Relaxed structures: Pmmn CuTe(001) on Cmc21 Si2N2O(110)

8 cells of CuTe(001) on 4 of Si2N2O(110), with [110] along [1-10]; the film is strained by +2.7% and −3.3% in the plane and +0.1% along its normal. The learned potential PET-MAD placed the film on the substrate, for up to three pairs of terminations. DFT then relaxed up to 6 Å on each side of the interface, with the rest of the substrate held and the rest of the film rigid, and the same atoms of each slab alone.

The interface (32 Cu, 64 N, 32 O, 64 Si and 32 Te atoms), relaxed in r2SCAN+rVV10:
224
Lattice="0 5.2174 0 -19.3954 0 0 0 0 44.8" pbc="T T F"
N -18.668 2.259 7.155
N -13.819 2.259 7.155
N -8.97 2.259 7.155
N -4.121 2.259 7.155
Si -17.165 2.621 7.572
Si -12.316 2.621 7.572
Si -7.467 2.621 7.572
Si -2.618 2.621 7.572
O -16.581 4.103 7.682
O -11.732 4.103 7.682
O -6.883 4.103 7.682
O -2.034 4.103 7.682
N -16.215 1.462 8.314
N -11.366 1.462 8.314
N -6.517 1.462 8.314
N -1.668 1.462 8.314
Si -19.368 1.683 8.555
Si -14.519 1.683 8.555
Si -9.67 1.683 8.555
Si -4.821 1.683 8.555
Si -16.969 0.007 8.835
Si -12.12 0.007 8.835
Si -7.272 0.007 8.835
Si -2.423 0.007 8.835
N -18.65 0.19 9.123
N -13.802 0.19 9.123
N -8.953 0.19 9.123
N -4.104 0.19 9.123
O -19.175 2.77 9.79
O -14.326 2.77 9.79
O -9.477 2.77 9.79
O -4.628 2.77 9.79
Si -14.55 4.314 10.24
Si -9.701 4.314 10.24
Si -4.852 4.314 10.24
Si -0.003 4.314 10.24
N -16.228 4.71 10.299
N -11.379 4.71 10.299
N -6.53 4.71 10.299
N -1.681 4.71 10.299
N -18.648 4.506 11.779
N -13.799 4.506 11.779
N -8.95 4.506 11.779
N -4.102 4.506 11.779
Si -16.975 4.879 11.843
Si -12.126 4.879 11.843
Si -7.278 4.879 11.843
Si -2.429 4.879 11.843
O -16.716 1.174 12.373
O -11.867 1.174 12.373
O -7.019 1.174 12.373
O -2.17 1.174 12.373
N -16.222 3.775 12.934
N -11.373 3.775 12.934
N -6.524 3.775 12.934
N -1.675 3.775 12.934
Si -14.548 4.005 13.25
Si -9.699 4.005 13.25
Si -4.85 4.005 13.25
Si -0.001 4.005 13.25
Si -16.972 2.328 13.488
Si -12.123 2.328 13.488
Si -7.274 2.328 13.488
Si -2.425 2.328 13.488
N -18.646 2.558 13.803
N -13.797 2.558 13.803
N -8.948 2.558 13.803
N -4.1 2.558 13.803
O -19.141 5.16 14.364
O -14.292 5.16 14.364
O -9.443 5.16 14.364
O -4.594 5.16 14.364
Si -14.548 1.455 14.899
Si -9.699 1.455 14.899
Si -4.85 1.455 14.899
Si -0.001 1.455 14.899
N -16.222 1.84 14.964
N -11.373 1.84 14.964
N -6.524 1.84 14.964
N -1.675 1.84 14.964
N -18.646 1.605 16.441
N -13.797 1.605 16.441
N -8.948 1.605 16.441
N -4.1 1.605 16.441
Si -16.972 1.991 16.506
Si -12.123 1.991 16.506
Si -7.274 1.991 16.506
Si -2.425 1.991 16.506
O -16.716 3.503 17.041
O -11.867 3.503 17.041
O -7.019 3.503 17.041
O -2.17 3.503 17.041
N -16.222 0.887 17.602
N -11.373 0.887 17.602
N -6.524 0.887 17.602
N -1.675 0.887 17.602
Si -14.548 1.118 17.918
Si -9.699 1.118 17.918
Si -4.85 1.118 17.918
Si -0.001 1.118 17.918
Si -16.972 4.658 18.156
Si -12.123 4.658 18.156
Si -7.274 4.658 18.156
Si -2.425 4.658 18.156
N -18.646 4.888 18.472
N -13.797 4.888 18.472
N -8.948 4.888 18.472
N -4.1 4.888 18.472
O -19.141 2.272 19.032
O -14.292 2.272 19.032
O -9.443 2.272 19.032
O -4.594 2.272 19.032
Si -14.557 3.785 19.56
Si -9.698 3.783 19.553
Si -4.846 3.78 19.564
Si -0.009 3.784 19.573
N -6.522 4.145 19.619
N -16.227 4.178 19.641
N -11.373 4.159 19.625
N -1.68 4.165 19.637
N -8.944 3.948 21.091
N -4.101 3.932 21.109
N -18.662 3.971 21.128
N -13.801 3.963 21.106
Si -7.259 4.345 21.155
Si -16.991 4.393 21.176
Si -12.123 4.37 21.153
Si -2.431 4.367 21.182
O -16.779 0.724 21.636
O -11.937 0.713 21.571
O -7.071 0.688 21.553
O -2.229 0.702 21.617
N -16.23 3.308 22.304
N -11.366 3.289 22.285
N -6.52 3.261 22.29
N -1.688 3.288 22.324
Si -9.675 3.435 22.544
Si -4.835 3.43 22.583
Si -14.55 3.479 22.569
Si -0.012 3.505 22.62
Si -7.21 1.741 22.806
Si -12.087 1.787 22.812
Si -16.979 1.82 22.861
Si -2.404 1.769 22.864
N -13.774 2.038 23.112
N -8.914 1.991 23.079
N -4.1 1.984 23.156
N -18.655 2.055 23.167
O -4.438 4.547 23.716
O -14.164 4.609 23.724
O -9.277 4.552 23.697
Si -9.852 0.819 23.794
Si -14.735 0.88 23.833
O -19.015 4.633 23.77
Si -4.972 0.817 24.031
Si -0.147 0.917 24.069
N -6.556 1.113 24.194
N -11.367 1.169 24.182
N -1.725 1.202 24.274
N -16.232 1.263 24.254
Te -2.034 3.646 26.612
Te -4.372 0.364 26.774
Te -18.904 1.611 26.756
Te -7.048 2.379 26.851
Te -16.397 4.773 26.879
Te -14.087 2.924 27.033
Te -9.381 4.231 27.065
Te -11.739 0.937 27.163
Cu -3.315 2.065 28.31
Cu -0.708 5.196 28.295
Cu -17.722 3.175 28.446
Cu -5.692 4.036 28.385
Cu -8.141 0.714 28.582
Cu -15.26 1.206 28.587
Cu -10.53 2.616 28.751
Cu -12.909 4.489 28.762
Cu -0.925 2.693 28.868
Cu -17.652 0.494 29.034
Cu -5.776 1.495 29.008
Cu -3.014 4.462 28.984
Cu -8.011 3.255 29.214
Cu -15.38 3.872 29.236
Cu -10.51 0.015 29.375
Cu -12.914 1.893 29.372
Te -1.987 1.012 30.526
Te -4.392 3.005 30.604
Te -19.045 4.173 30.593
Te -16.692 2.201 30.729
Te -6.72 4.961 30.705
Te -14.197 0.25 30.915
Te -9.228 1.675 30.902
Te -11.722 3.566 30.98
Te -4.439 0.316 34.022
Te -11.712 0.968 34.022
Te -18.986 1.62 34.022
Te -6.863 2.272 34.022
Te -14.137 2.924 34.022
Te -2.015 3.576 34.022
Te -9.288 4.229 34.022
Te -16.561 4.881 34.022
Cu -8.076 0.644 35.638
Cu -15.35 1.296 35.638
Cu -3.228 1.948 35.638
Cu -10.501 2.601 35.638
Cu -17.774 3.253 35.638
Cu -5.652 3.905 35.638
Cu -12.925 4.557 35.638
Cu -0.803 5.209 35.638
Cu -17.776 0.635 36.237
Cu -5.654 1.287 36.237
Cu -12.927 1.939 36.237
Cu -0.805 2.591 36.237
Cu -8.078 3.244 36.237
Cu -15.352 3.896 36.237
Cu -3.23 4.548 36.237
Cu -10.503 5.2 36.237
Te -14.14 0.309 37.864
Te -2.017 0.961 37.864
Te -9.291 1.613 37.864
Te -16.564 2.265 37.864
Te -4.442 2.918 37.864
Te -11.715 3.57 37.864
Te -18.988 4.222 37.864
Te -6.866 4.874 37.864

The strained slab of Pmmn CuTe(001) alone (32 Cu and 32 Te atoms), relaxed in r2SCAN+rVV10:
64
Lattice="0 5.2174 0 -19.3954 0 0 0 0 24" pbc="T T F"
Te -4.43 0.318 6.575
Te -11.703 0.968 6.576
Te -18.975 1.622 6.575
Te -6.853 2.274 6.578
Te -14.127 2.927 6.576
Te -2.006 3.579 6.577
Te -9.279 4.23 6.575
Te -16.552 4.884 6.575
Cu -8.065 0.644 8.203
Cu -15.341 1.299 8.203
Cu -3.214 1.947 8.203
Cu -10.488 2.595 8.203
Cu -17.762 3.251 8.203
Cu -5.646 3.907 8.205
Cu -12.915 4.557 8.204
Cu -0.797 5.212 8.202
Cu -17.765 0.645 8.803
Cu -5.639 1.296 8.804
Cu -12.915 1.949 8.803
Cu -0.791 2.601 8.803
Cu -8.071 3.257 8.806
Cu -15.342 3.908 8.803
Cu -3.223 4.562 8.803
Cu -10.486 5.204 8.803
Te -14.126 0.319 10.42
Te -2.003 0.97 10.421
Te -9.277 1.62 10.421
Te -16.55 2.274 10.42
Te -4.429 2.928 10.42
Te -11.704 3.579 10.419
Te -18.978 4.233 10.419
Te -6.854 4.886 10.422
Te -4.423 0.318 13.53
Te -11.696 0.97 13.53
Te -18.969 1.622 13.53
Te -6.847 2.275 13.53
Te -14.121 2.927 13.53
Te -1.998 3.579 13.53
Te -9.272 4.231 13.53
Te -16.545 4.883 13.53
Cu -8.06 0.646 15.146
Cu -15.334 1.299 15.146
Cu -3.211 1.951 15.146
Cu -10.485 2.603 15.146
Cu -17.758 3.255 15.146
Cu -5.636 3.907 15.146
Cu -12.909 4.559 15.146
Cu -0.787 5.212 15.146
Cu -17.76 0.637 15.745
Cu -5.638 1.29 15.745
Cu -12.911 1.942 15.745
Cu -0.789 2.594 15.745
Cu -8.062 3.246 15.745
Cu -15.335 3.898 15.745
Cu -3.213 4.55 15.745
Cu -10.487 5.203 15.745
Te -14.123 0.311 17.371
Te -2.001 0.963 17.371
Te -9.274 1.616 17.371
Te -16.548 2.268 17.371
Te -4.426 2.92 17.371
Te -11.699 3.572 17.371
Te -18.972 4.224 17.371
Te -6.85 4.877 17.371
